Relaxed structures from a DFT study of these cases:
- bulk wurtzite GaN; stress-free
- bulk rock-salt TaC; stress-free
- a shorted capacitor of wurtzite GaN (0001) between Ta-ended TaC(111) electrodes; 8 cation planes thick, rock-salt TaC strained to fit the film, single domain

They can include metastable forms, forms that only their symmetry keeps from distorting, and reference structures, such as a clean host or a free molecule. Many lattices were held, and may come from another functional. Learned potentials proposed many of the starting structures, and made any amorphous part.

A periodic stack of film and electrode (3 C, 8 Ga, 8 N and 4 Ta atoms), relaxed in r2SCAN+rVV10 with its third lattice vector free:
23
Lattice="3.1813 0 0 -1.5906 2.7551 0 1.5878 -1.0205 31.2848" pbc="T T T"
Ga 3.165 0.007 0.007
N 3.171 0.005 1.969
Ga 1.58 0.924 2.603
N 1.585 0.93 4.557
Ga 3.176 0.012 5.19
N 3.183 0 7.144
Ga 1.593 0.917 7.777
N 1.599 0.91 9.73
Ga 3.19 -0.009 10.362
N 3.197 -0.02 12.316
Ga 1.607 0.898 12.949
N 1.604 0.896 14.904
Ga 3.194 -0.022 15.557
Ga 3.17 -0.103 18.007
N 3.177 -0.126 19.899
Ta 1.588 0.789 21.002
C -0.007 1.712 22.258
Ta 3.178 -0.12 23.513
C 1.587 0.791 24.812
Ta -0.008 1.703 26.11
C 3.178 -0.127 27.405
Ta 1.585 0.801 28.57
N 1.573 0.822 30.672
